Relaxed crystal structures

CuBS2 (C222), relaxed in PBEsol:
{"group": "C222", "cell": {"a": 22.62, "b": 4.87, "c": 5}, "sites": [["B", "2a", 0, 0, 0], ["B", "4e", 0.4012, 0, 0], ["B", "4f", 0.3004, 0, 0.5], ["Cu", "2c", 0.5, 0, 0.5], ["Cu", "4f", 0.1026, 0, 0.5], ["Cu", "4e", 0.2012, 0, 0], ["S", "8l", 0.0508, 0.2404, 0.2085], ["S", "8l", 0.1502, 0.6975, 0.2468], ["S", "4k", 0.25, 0.25, 0.3041]]}

Cu2PNS2 (Cmc21), relaxed in r2SCAN:
{"group": "Cmc2_1", "cell": {"a": 10.582, "b": 6.065, "c": 5.317}, "sites": [["Cu", "8b", 0.1341, 0.3222, 0.96], ["P", "4a", 0, 0.126, 0.482], ["N", "4a", 0, 0.1053, 0.8048], ["S", "8b", 0.156, 0.3071, 0.3793]]}

CuSiNS (Pca21), relaxed in r2SCAN:
{"group": "Pca2_1", "cell": {"a": 5.617, "b": 8.06, "c": 4.987}, "sites": [["Cu", "4a", 0.7475, 0.481, 0.756], ["Si", "4a", 0.3998, 0.0777, 0.0752], ["N", "4a", 0.3704, 0.0316, 0.4166], ["S", "4a", 0.4808, 0.3332, 0.0169]]}
